Relaxed structures: amorphous SiO2/HfO2 with an oxide layer of 75% Nd and 25% Ge

Each slab has the added oxide between SiO2 below and HfO2 above. Learned potentials melted, quenched and relaxed it. DFT then relaxed only its middle, for up to 12 steps.

A slab (Ge2Hf24Nd6O109Si24), relaxed in r2SCAN:
165
Lattice="10.5 0 0 0 10.5 0 0 0 29" pbc="T T F"
O 1.528 5.65 5.122
O 10.086 7.745 5.222
O 2.357 2.89 5.324
O 7.409 8.107 5.31
O 4.692 8.739 5.263
O 2.846 0.21 5.371
O 0.362 1.265 5.398
O 3.949 4.829 5.747
O 2.122 8.178 5.742
Si 0.961 7.053 5.804
O 8.904 10.155 5.791
Si 1.901 1.433 5.886
Si 2.369 4.428 5.877
Si 8.849 8.543 5.943
O 8.444 2.309 6.023
O 6.804 4.389 6.036
Si 3.306 9.261 5.97
Si 5.981 8.136 6.074
Si 9.491 1.085 6.243
Si 5.364 5.053 6.517
O 5.612 6.641 6.557
Si 8.04 3.655 6.846
O 9.398 4.539 7.098
O 1.598 4.3 7.333
O 0.579 6.617 7.321
O 6.166 9.104 7.381
O 1.927 1.31 7.518
O 8.875 8.168 7.517
O 3.611 9.394 7.569
O 9.86 1.13 7.83
Si 0.256 5.11 7.836
O 5.057 4.369 7.948
O 7.438 3.297 8.324
Si 4.966 9.235 8.46
Si 0.757 1.27 8.635
Si 6.074 3.87 9.089
Si 8.644 8.185 9.099
O 5.227 0.076 9.271
O 0.112 5.245 9.424
O 7.63 6.979 9.423
O 5.096 7.849 9.391
O 0.712 2.551 9.64
O 0.98 10.474 9.621
O 10.108 7.892 9.719
O 5.41 2.657 9.883
O 8.006 9.456 9.865
O 6.052 5.186 10.059
Si 6.179 6.811 10.106
Si 0.259 6.56 10.337
Si 5.552 1.148 10.425
O 1.807 6.913 10.703
O 7.128 1.079 10.973
Si 0.749 10.424 11.235
Si 0.715 2.767 11.28
Si 8.075 10.268 11.284
O 9.662 10.427 11.577
O 4.604 0.87 11.666
O 9.857 6.254 11.659
O 6.187 7.174 11.702
O 9.674 2.963 11.818
O 1.293 1.317 11.863
O 1.61 3.928 11.91
Si 2.228 7.72 12.046
O 1.499 9.171 11.973
O 3.789 7.881 12.36
O 7.425 9.726 12.657
Si 5.13 7.145 12.928
Ge 10.426 6.457 13.263
O 1.705 6.743 13.287
O 4.812 5.609 13.376
Nd 5.736 1.037 13.516
O 7.286 4.377 13.504
Hf 9.126 3.348 13.634
O 4.824 3.17 13.915
Nd 2.443 3.892 13.995
Si 5.799 4.468 14.115
O 10.013 7.882 14.135
O 10.04 5.115 14.265
O 5.632 7.904 14.271
O 7.883 1.899 14.372
O 0.325 2.563 14.512
Nd 7.932 8.63 14.641
O 3.829 0.59 15.117
O 6.419 10.223 15.526
O 5.895 4.846 15.707
O 1.951 5.095 15.85
Nd 0.939 0.931 15.92
O 9.282 0.075 16.112
Nd 4.457 8.97 16.095
Hf 7.617 1.193 16.23
Nd 0.665 7.095 16.232
Si 4.058 1.568 16.396
O 2.856 2.661 16.369
O 2.118 9.031 16.431
O 5.545 2.212 16.509
O 8.939 7.985 16.657
O 7.916 2.925 17.326
Hf 5.981 4.081 17.53
O 3.867 0.571 17.724
Hf 2.155 4.349 17.671
O 0.408 2.861 17.79
O 0.195 5.385 17.949
O 7.54 0.192 18.049
O 2.292 6.526 17.994
O 0.664 0.178 18.123
O 4.193 4.812 18.108
Hf 9.103 9.306 18.124
O 7.528 5.29 18.214
O 4.202 8.274 18.298
Hf 9.253 4.04 18.373
O 0.356 8.224 18.51
Hf 2.247 9.198 18.558
O 5.817 2.678 19.199
O 2.474 2.637 19.285
O 8.016 8.018 19.254
Hf 3.872 6.583 19.414
Hf 0.639 1.598 19.506
Hf 7.481 1.363 19.642
Hf 4.144 1.502 19.617
Hf 0.769 6.58 19.606
Ge 7.563 6.425 19.705
O 9.238 2.687 19.8
O 9.272 0.12 20.016
O 2.401 0.169 20.032
O 9.227 5.555 20.044
O 5.853 5.941 20.017
O 5.784 0.28 20.13
O 2.259 5.244 20.063
O 2.337 7.886 20.096
O 0.551 1.338 21.699
O 4.052 1.337 21.701
O 7.554 1.339 21.701
O 0.554 6.586 21.699
O 4.053 6.587 21.696
O 7.552 6.589 21.698
O 0.556 4.061 21.895
O 4.054 4.06 21.896
O 7.554 4.062 21.894
O 0.558 9.312 21.897
O 4.055 9.31 21.896
O 7.554 9.312 21.895
Hf 2.305 5.175 22.183
Hf 5.804 5.176 22.182
Hf 9.305 5.175 22.181
Hf 2.307 10.425 22.186
Hf 5.805 10.426 22.186
Hf 9.306 10.425 22.183
Hf 0.555 2.589 23.284
Hf 4.055 2.59 23.285
Hf 7.555 2.59 23.284
Hf 0.556 7.839 23.283
Hf 4.054 7.838 23.283
Hf 7.553 7.84 23.283
O 2.303 1.297 23.656
O 5.804 1.297 23.656
O 9.305 1.293 23.656
O 2.305 3.738 23.713
O 5.805 3.737 23.71
O 9.305 3.735 23.706
O 2.307 6.547 23.653
O 5.803 6.546 23.653
O 9.303 6.544 23.653
O 2.305 8.987 23.715
O 5.804 8.987 23.711
O 9.305 8.984 23.706

A slab (Ge2Hf24Nd6O109Si24), relaxed in r2SCAN:
165
Lattice="10.5 0 0 0 10.5 0 0 0 29" pbc="T T F"
O 2.196 9.582 5.057
O 3.457 1.497 5.196
O 4.907 9.695 5.215
O 2.229 6.995 5.342
O 3.56 4.339 5.439
O 10.252 8.343 5.572
Si 3.481 10.419 5.627
Si 1.383 8.343 5.775
O 7.583 8.795 5.827
Si 3.714 2.834 6.126
Si 2.72 5.62 6.105
O 10.402 2.577 6.337
Si 6.082 9.27 6.292
O 9.355 0.16 6.412
O 1.267 4.969 6.426
Si 9.071 9.065 6.483
O 5.261 2.635 6.646
O 6.335 0.138 7.107
Si 0.986 3.529 7.1
Si 9.438 1.567 7.193
O 2.467 2.821 7.223
O 5.471 8.047 7.155
O 7.912 2.169 7.345
O 3.37 10.364 7.267
O 3.667 6.087 7.352
O 1.453 8.596 7.381
Si 6.341 1.71 7.462
O 9.073 8.654 8.071
Si 4.519 7.212 8.164
Si 2.511 9.425 8.285
O 0.241 3.894 8.474
O 10.253 1.353 8.586
O 9.43 6.233 8.812
O 3.45 8.221 8.875
O 5.943 1.663 9.069
Si 9.569 7.742 9.293
O 5.162 6.383 9.401
Si 9.823 4.793 9.454
O 1.946 10.273 9.507
O 0.558 8.084 9.85
O 8.486 4.191 10.031
O 6.65 9.718 10.111
Si 9.809 1.294 10.182
Si 6.682 0.851 10.261
O 8.22 1.326 10.27
O 2.973 5.261 10.515
O 8.659 7.983 10.604
Si 1.029 9.455 10.568
O 0.279 5.268 10.698
Si 4.442 5.987 10.829
O 10.267 10.386 10.865
O 10.483 2.383 11.177
Si 7.29 8.657 11.197
Si 1.681 5.207 11.448
O 3.934 7.334 11.618
O 6.456 7.39 11.589
O 5.29 4.932 11.672
Nd 7.446 5.357 11.691
O 6.101 1.137 11.775
O 1.907 9.098 11.857
Si 2.675 7.804 12.449
O 1.573 3.969 12.494
O 1.621 6.52 12.469
O 7.684 9.599 12.505
Si 0.209 3.05 12.644
Si 6.801 0.396 13.059
O 9.472 3.986 13.131
O 7.93 1.296 13.8
O 0.667 1.961 13.783
O 7.983 6.356 13.803
O 2.992 8.171 13.979
Nd 10.247 6.16 14.157
O 0.113 8.474 14.178
O 5.886 10.319 14.238
O 2.636 0.147 14.443
Ge 1.597 9.112 14.833
Si 1.52 1.262 14.975
Nd 8.884 10.061 15.146
Nd 7.827 3.187 15.254
Ge 7.213 6.647 15.391
O 6.335 5.108 15.468
O 0.568 0.048 15.571
O 1.75 5.056 15.614
Nd 4.444 9.582 15.748
Nd 4.134 4.305 15.894
O 9.652 4.652 15.889
O 8.752 7.424 16.014
O 5.917 7.704 16.016
O 2.226 2.221 16.052
O 5.649 2.529 16.135
O 9.11 1.615 16.233
O 2.289 8.459 16.312
Si 0.564 4.739 16.64
O 3.984 6.025 17.708
O 0.502 6.06 17.669
O 4.015 0.746 17.75
O 0.667 3.572 17.802
O 7.368 0.768 17.931
O 7.561 3.326 17.915
O 7.439 6.057 17.915
O 3.906 3.376 17.988
O 0.355 8.547 18.05
O 4.131 8.574 17.986
O 7.465 8.592 18.025
O 0.496 0.995 18.128
Hf 5.75 2.041 18.112
Hf 2.249 7.441 18.095
Hf 9.124 1.891 18.216
Hf 2.28 1.958 18.208
Hf 5.767 7.262 18.223
Hf 9.133 7.335 18.188
Hf 7.486 4.657 19.437
Hf 3.951 4.733 19.491
Hf 0.46 9.948 19.495
Hf 4.028 9.946 19.495
Hf 7.412 9.919 19.519
Hf 0.495 4.709 19.571
O 2.206 5.847 19.583
O 9.281 5.813 19.603
O 2.315 0.53 19.694
O 9.163 0.495 19.715
O 5.672 0.574 19.73
O 5.684 5.801 19.681
O 5.75 3.287 19.849
O 2.254 8.511 19.839
O 2.183 3.258 19.913
O 9.314 3.278 19.88
O 5.739 8.488 19.942
O 9.176 8.492 19.949
O 0.48 4.398 21.601
O 3.979 4.397 21.603
O 7.481 4.399 21.602
O 0.48 9.646 21.583
O 3.976 9.645 21.583
O 7.479 9.646 21.585
O 0.481 1.875 21.792
O 3.984 1.872 21.792
O 7.483 1.874 21.793
O 0.48 7.12 21.784
O 3.981 7.12 21.786
O 7.481 7.119 21.785
Hf 2.233 2.989 22.088
Hf 5.732 2.989 22.088
Hf 9.232 2.99 22.088
Hf 2.231 8.237 22.068
Hf 5.731 8.237 22.068
Hf 9.231 8.236 22.068
Hf 0.482 0.4 23.171
Hf 3.982 0.398 23.171
Hf 7.483 0.4 23.172
Hf 0.481 5.656 23.181
Hf 3.981 5.657 23.182
Hf 7.48 5.656 23.182
O 2.232 9.611 23.536
O 5.73 9.611 23.535
O 9.234 9.609 23.536
O 2.232 1.55 23.607
O 5.734 1.549 23.61
O 9.232 1.549 23.61
O 2.229 4.364 23.556
O 5.731 4.365 23.556
O 9.229 4.364 23.557
O 2.23 6.806 23.601
O 5.731 6.807 23.603
O 9.23 6.806 23.603

A slab (Ge2Hf24Nd6O109Si24), relaxed in r2SCAN:
165
Lattice="10.5 0 0 0 10.5 0 0 0 30" pbc="T T F"
O 2.8 1.732 5.452
O 3.78 4.45 5.545
O 2.109 9.531 5.685
O 5.702 6.305 5.8
O 2.849 6.98 5.877
Si 3.501 2.99 6.235
Si 4.111 5.93 6.196
O 8.087 7.658 6.271
Si 2.239 0.499 6.383
Si 1.842 8.138 6.526
O 0.204 7.961 6.583
O 4.866 2.257 6.725
O 8.111 5.045 6.673
Si 7.133 6.383 6.673
O 0.777 1.049 6.81
O 9.102 10.183 6.788
Si 9.228 8.556 7.04
O 8.94 2.442 7.098
Si 9.775 1.052 7.397
O 2.535 3.349 7.499
O 3.264 0.193 7.664
Si 8.142 3.76 7.698
O 4.159 5.885 7.82
O 6.579 3.515 7.976
O 2.259 8.384 8.095
Si 5.511 2.351 8.199
O 6.653 6.576 8.215
O 4.837 8.443 8.229
O 8.918 8.432 8.631
Si 3.508 9.333 8.558
Si 5.133 6.892 8.663
O 6.283 1.079 8.845
O 9.939 0.973 9.017
Si 2.794 3.078 9.068
O 8.663 4.085 9.209
O 4.367 2.756 9.268
O 1.838 1.904 9.594
O 2.41 4.386 9.964
O 3.535 9.85 10.085
Si 0.428 1.453 10.214
Si 8.603 8.534 10.179
Si 6.885 0.755 10.317
O 4.963 6.702 10.258
O 7.743 9.902 10.391
Si 8.673 3.338 10.635
O 7.818 7.207 10.677
O 7.592 2.13 10.79
O 10.127 2.677 10.939
O 9.986 8.537 10.975
O 0.803 0.256 11.204
O 5.631 0.549 11.335
Si 2.319 4.875 11.521
Si 4.339 10.047 11.472
O 8.182 4.564 11.568
O 3.021 6.348 11.721
O 0.701 5.037 11.89
Si 7.758 6.113 11.85
Si 4.628 6.93 11.931
O 4.74 8.591 11.996
Si 0.254 9.47 12.034
O 3.154 3.84 12.443
O 6.195 6.21 12.404
O 3.536 0.47 12.555
O 1.427 8.55 12.68
O 8.875 6.489 13
O 9.703 9.995 13.12
Ge 10.28 5.453 13.333
Nd 4.832 2.777 13.38
O 8.86 1.951 13.597
O 4.26 6.801 13.633
O 6.926 3.871 13.916
O 1.387 0.604 14.025
Hf 2.351 7.538 14.046
Si 2.946 0.317 14.1
Ge 10.093 0.799 14.271
O 1.144 5.888 14.355
Si 8.296 3.209 14.481
O 9.576 4.306 14.485
O 3.371 9.313 14.594
O 3.895 1.348 14.935
Nd 6.005 5.96 14.853
O 4.555 3.897 15.403
O 6.642 8.345 15.518
O 0.088 2.037 15.605
O 9.358 7.491 15.63
O 9.238 10.472 15.623
O 1.575 7.988 15.909
O 7.978 2.774 16.016
Nd 1.133 3.955 16.309
Hf 8.223 8.97 16.49
Nd 4.677 9.074 16.517
O 4.673 6.718 16.638
Si 0.19 7.439 16.556
Hf 4.403 2.572 16.947
Hf 9.273 1.65 17.046
O 2.43 2.058 17.074
O 5.407 0.781 17.217
O 0.401 5.97 17.222
O 8.044 0.185 17.736
O 10.027 8.414 17.768
O 5.776 3.902 17.933
O 10.09 3.263 18.065
O 3.16 4.427 18.088
Hf 4.763 5.691 18.28
O 6.627 8.82 18.257
O 3.128 9.572 18.311
O 0.121 0.517 18.5
Hf 2.16 0.856 18.675
Hf 6.404 0.425 18.923
O 4.035 1.919 19.116
O 6.711 6.003 19.089
O 7.368 2.132 19.424
Nd 10.263 5.811 19.425
O 4.508 7.224 19.619
O 1.242 7.621 19.747
Hf 10.187 9.176 19.701
Hf 6.761 3.988 19.783
Hf 3.048 3.533 19.978
O 8.723 7.661 19.994
Hf 6.701 7.858 19.977
Hf 2.982 8.482 19.975
O 1.591 2.182 20.063
Nd 9.758 2.161 20.184
O 5.333 9.819 20.34
O 4.896 4.549 20.407
O 8.606 4.481 20.427
O 1.571 10.037 20.429
O 8.7 10.363 20.448
O 1.567 4.843 20.462
O 3.295 3.478 22.058
O 6.795 3.477 22.06
O 10.295 3.479 22.062
O 3.296 8.727 22.059
O 6.795 8.728 22.06
O 10.294 8.729 22.058
O 3.296 0.754 22.255
O 6.796 0.755 22.256
O 10.295 0.755 22.256
O 3.296 6.005 22.256
O 6.797 6.004 22.256
O 10.297 6.007 22.253
Hf 1.545 4.893 22.544
Hf 5.045 4.892 22.544
Hf 8.546 4.892 22.544
Hf 1.544 10.142 22.541
Hf 5.046 10.142 22.543
Hf 8.544 10.143 22.543
Hf 3.296 2.228 23.642
Hf 6.795 2.229 23.644
Hf 10.296 2.228 23.644
Hf 3.296 7.478 23.643
Hf 6.797 7.477 23.643
Hf 10.296 7.477 23.642
O 1.548 3.523 24.016
O 5.042 3.523 24.017
O 8.542 3.524 24.018
O 1.544 8.773 24.014
O 5.045 8.772 24.017
O 8.544 8.773 24.016
O 1.545 1.082 24.067
O 5.045 1.082 24.068
O 8.546 1.084 24.069
O 1.544 6.332 24.068
O 5.046 6.332 24.068
O 8.548 6.332 24.069

A slab (Ge2Hf24Nd6O109Si24), relaxed in r2SCAN:
165
Lattice="10.5 0 0 0 10.5 0 0 0 30" pbc="T T F"
O 2.996 5.014 5.314
O 5.366 3.873 5.715
O 5.246 6.572 5.654
Si 4.455 5.193 6.017
O 7.318 8.254 6.249
O 0.257 4.085 6.278
Si 1.819 4.564 6.381
O 7.016 1.911 6.453
O 10.146 8.079 6.603
Si 5.887 7.631 6.739
O 3.101 0.407 6.835
O 2.465 3.141 6.902
Si 5.922 2.995 6.975
O 1.563 6.036 7.045
O 4.772 8.794 6.992
Si 8.675 8.676 7.087
O 8.685 10.321 7.136
O 2.119 8.527 7.421
Si 8.118 1.306 7.487
Si 0.922 7.451 7.484
Si 3.167 1.871 7.583
O 9.255 2.443 7.598
Si 3.418 9.474 7.568
O 4.739 2.2 7.731
Si 10.026 3.853 7.731
O 4.248 5.209 7.675
O 6.521 4.073 8.066
O 9.201 5.213 8.132
O 6.17 6.789 8.113
O 8.483 7.932 8.512
Si 5.619 5.339 8.585
O 7.323 1.287 8.902
O 0.644 3.569 8.885
O 2.486 1.594 9.038
Si 9.276 6.598 9.031
O 0.328 7.123 8.977
O 3.622 9.763 9.171
Si 3.065 0.489 10.077
O 5.59 5.13 10.175
Si 7.907 0.733 10.331
O 9.118 10.203 10.259
Si 1.094 4.087 10.373
O 2.596 3.54 10.642
O 8.964 6.485 10.573
O 1.333 5.654 10.704
O 4.121 1.37 10.978
O 8.314 2.148 11.065
O 1.924 0.055 11.181
O 6.693 0.148 11.256
Nd 9.849 8.386 11.404
O 0.005 3.591 11.461
O 3.83 6.212 11.59
Si 3.442 2.675 11.684
Si 5.071 5.187 11.693
Si 2.225 6.305 11.893
Si 9.493 2.505 12.064
O 4.631 3.642 12.265
O 1.748 7.783 12.256
O 10.375 1.191 12.42
Si 6.627 9.526 12.43
O 7.915 8.568 12.52
Si 1.431 0.805 12.58
O 5.165 8.907 12.552
O 2.396 2.103 12.791
O 6.206 5.565 12.782
O 2.128 5.293 13.187
O 8.731 2.968 13.451
O 1.492 10.265 13.799
Nd 3.406 8.932 13.914
O 6.882 10.328 13.923
Nd 6.005 2.064 14.337
Si 6.017 5.942 14.374
O 4.376 6.242 14.446
O 4.256 0.829 14.649
Si 2.856 5.608 14.592
O 6.814 7.29 14.777
Si 9.306 2.945 14.979
Ge 7.456 8.942 14.984
O 0.172 2.107 15.168
O 2.203 6.982 15.184
O 9.129 9.182 15.266
O 6.268 4.737 15.413
O 2.693 4.291 15.493
O 9.76 4.373 15.555
O 8.146 2.116 15.812
Nd 0.404 10.319 15.892
O 2.868 9.342 16.235
O 6.502 9.32 16.42
Hf 0.968 3.796 16.453
O 5.762 2.012 16.654
Nd 3.727 0.975 16.844
Hf 2.358 7.513 17.098
O 1.592 1.976 17.25
Ge 7.314 1.994 17.42
O 1.327 5.65 17.382
O 0.759 8.597 17.493
Nd 5.995 5.202 17.881
O 7.71 0.51 18.284
O 10.3 3.65 18.281
O 3.986 7.187 18.287
O 7.575 3.432 18.359
Hf 6.41 9.246 18.365
O 4.383 3.826 18.529
O 6.805 7.29 18.637
O 4.774 10.351 18.63
O 10.362 0.236 19.013
O 9.653 7.117 19.071
Hf 0.802 2.1 19.208
Hf 0.447 5.415 19.228
Hf 0.551 8.762 19.465
O 2.634 1.566 19.651
O 1.672 6.931 19.764
O 1.686 3.956 19.975
O 7.47 9.174 20.132
O 2.374 9.279 20.08
O 7.167 5.298 20.22
Hf 3.637 3.56 20.276
Hf 8.11 7.119 20.29
Hf 3.584 7.299 20.299
Hf 3.854 0.158 20.416
Hf 8.621 0.342 20.35
Hf 8.242 3.621 20.442
O 7.409 1.87 20.636
O 9.941 2.099 20.785
O 9.696 5.24 20.843
O 4.316 5.481 20.811
O 4.78 8.833 20.887
O 4.701 1.946 20.954
O 9.799 9.023 20.963
O 3.373 0.199 22.531
O 8.624 0.199 22.52
O 3.374 3.678 22.53
O 8.625 3.677 22.522
O 3.386 7.188 22.526
O 8.637 7.188 22.517
O 0.654 0.19 22.727
O 5.902 0.19 22.726
O 0.654 3.683 22.727
O 5.903 3.683 22.726
O 0.665 7.186 22.717
O 5.913 7.187 22.714
Hf 4.786 1.937 23.017
Hf 10.037 1.936 23.01
Hf 4.798 5.436 23.008
Hf 10.05 5.434 23.004
Hf 4.797 8.937 23.01
Hf 10.05 8.937 23.002
Hf 2.128 0.188 24.118
Hf 7.381 0.189 24.109
Hf 2.129 3.683 24.117
Hf 7.381 3.683 24.11
Hf 2.135 7.185 24.111
Hf 7.387 7.186 24.102
O 0.98 1.936 24.54
O 3.424 1.939 24.499
O 6.232 1.938 24.539
O 8.674 1.938 24.49
O 0.991 5.439 24.535
O 3.432 5.435 24.481
O 6.242 5.441 24.53
O 8.682 5.435 24.472
O 0.99 8.933 24.533
O 3.431 8.939 24.482
O 6.243 8.934 24.532
O 8.682 8.939 24.471

A slab (Ge2Hf24Nd6O109Si24), relaxed in r2SCAN:
165
Lattice="10.5 0 0 0 10.5 0 0 0 30" pbc="T T F"
O 10.183 8.895 5.44
O 0.717 1.18 5.663
O 9.416 6.224 5.711
O 10.373 3.712 5.789
O 7.665 4.291 6.06
Si 0.645 10.102 6.135
O 4.187 0.811 6.158
O 5.076 3.48 6.203
Si 9.2 7.764 6.206
O 2.51 2.918 6.34
O 7.568 8.087 6.26
O 2.205 9.547 6.291
Si 9.216 4.729 6.365
Si 0.905 2.618 6.465
O 4.89 8.663 6.613
Si 3.995 2.358 6.732
Si 6.223 4.49 6.808
O 5.842 6.102 6.77
Si 3.746 9.859 6.831
Si 6.169 7.696 7.068
O 10.27 10.38 7.468
O 9.73 7.758 7.741
O 9.373 4.705 7.995
O 0.59 2.769 8.085
O 6.368 3.982 8.336
O 4.166 2.169 8.352
Si 9.988 9.17 8.482
O 3.679 10.112 8.451
O 6.127 0.39 8.633
O 6.428 7.874 8.692
Si 10.389 3.931 9.007
Si 4.596 0.791 9.114
O 0.977 9.071 9.102
O 8.571 9.499 9.159
Si 7.199 10.23 9.635
O 0.883 4.91 9.746
Si 6.374 4.461 9.86
O 9.525 3.024 10.085
O 7.117 5.871 10.073
O 4.828 4.62 10.297
Si 6.552 7.404 10.342
O 6.12 9.304 10.582
O 4.475 0.748 10.706
O 7.73 0.863 10.666
Si 1.393 9.298 10.716
O 7.039 3.34 10.814
Si 8.331 2.397 10.97
O 5.052 7.159 10.996
O 2.735 5.943 11.144
O 3.059 9.089 11.095
Si 1.516 4.874 11.254
Si 4.299 5.746 11.318
O 0.471 8.094 11.345
Si 4.568 9.722 11.322
O 0.969 0.192 11.372
O 7.612 7.749 11.64
O 1.835 3.412 11.755
O 0.446 5.583 12.247
O 8.842 2.068 12.444
Si 0.433 7.158 12.668
Nd 0.622 1.917 12.846
O 4.622 5.3 12.824
O 4.998 9.788 12.859
Si 7.877 7.332 13.213
Nd 7.505 0.157 13.279
O 9.483 7.119 13.459
O 7.025 6.005 13.59
O 1.565 7.668 13.641
Si 5.734 5.103 13.979
O 6.101 3.562 14.209
O 7.576 8.561 14.24
Nd 3.157 9.113 14.172
O 1.65 0.481 14.454
O 9.54 0.407 14.711
O 1.799 4.919 14.831
O 7.162 1.467 14.978
O 9.744 3.235 14.979
O 4.97 5.523 15.333
Si 0.464 0.152 15.495
Si 6.167 2.643 15.582
Hf 10.359 5.05 15.559
Ge 3.221 5.516 15.633
O 3.172 7.24 15.811
O 0.5 9.11 16.019
O 4.815 2.061 16.155
O 8.706 6.026 16.175
Hf 8.831 1.893 16.264
O 3.395 9.625 16.311
Nd 8.823 8.368 16.55
O 7.263 3.252 16.684
O 0.258 1.068 16.827
O 0.697 6.639 16.952
O 7.861 0.082 17.051
O 3.291 4.521 17.098
Hf 2.053 8.266 17.12
O 0.323 3.993 17.199
Nd 3.998 0.644 17.85
Ge 1.915 3.778 17.811
Nd 7.478 5.46 18.202
O 6.125 7.198 18.48
O 1.986 9.923 18.475
O 2.26 2.197 18.555
O 9.149 7.295 18.649
O 9.132 1.954 18.675
O 5.894 1.481 18.869
O 2.136 7.378 18.914
Hf 7.64 0.493 18.998
Hf 0.384 6.162 18.975
O 9.453 9.838 18.966
Hf 0.5 0.574 19.175
O 1.702 4.604 19.387
O 9.519 4.774 19.441
O 4.294 9.424 19.692
O 7.191 3.984 19.951
O 4.248 4.059 20.115
Hf 5.723 7.99 20.214
O 7.257 9.434 20.163
Hf 5.7 2.766 20.409
Hf 9.049 3.135 20.367
Hf 9.103 8.351 20.422
Hf 2.542 8.658 20.381
Hf 2.583 3.127 20.519
O 0.499 2.085 20.698
O 0.775 9.783 20.695
O 0.306 7.053 20.795
O 3.895 1.639 20.887
O 7.608 1.65 20.886
O 7.566 7.032 20.9
O 3.97 7.181 20.938
O 2.254 2.968 22.516
O 5.754 2.965 22.517
O 9.26 2.97 22.518
O 2.253 8.217 22.515
O 5.757 8.214 22.512
O 9.265 8.22 22.515
O 2.255 0.441 22.716
O 5.754 0.438 22.71
O 9.256 0.44 22.715
O 2.251 5.69 22.713
O 5.753 5.688 22.709
O 9.254 5.691 22.709
Hf 0.505 1.556 23.002
Hf 4.004 1.554 23.001
Hf 7.504 1.552 23.002
Hf 0.503 6.807 22.999
Hf 4.002 6.802 22.995
Hf 7.503 6.803 22.997
Hf 2.25 4.217 24.102
Hf 5.751 4.216 24.101
Hf 9.254 4.219 24.102
Hf 2.255 9.466 24.101
Hf 5.754 9.464 24.099
Hf 9.257 9.468 24.103
O 0.506 0.116 24.532
O 4.006 0.111 24.526
O 7.503 0.112 24.527
O 0.504 2.926 24.474
O 4.002 2.921 24.474
O 7.5 2.921 24.473
O 0.5 5.368 24.528
O 4.003 5.362 24.523
O 7.502 5.363 24.524
O 0.504 8.174 24.475
O 4.005 8.169 24.468
O 7.505 8.171 24.468
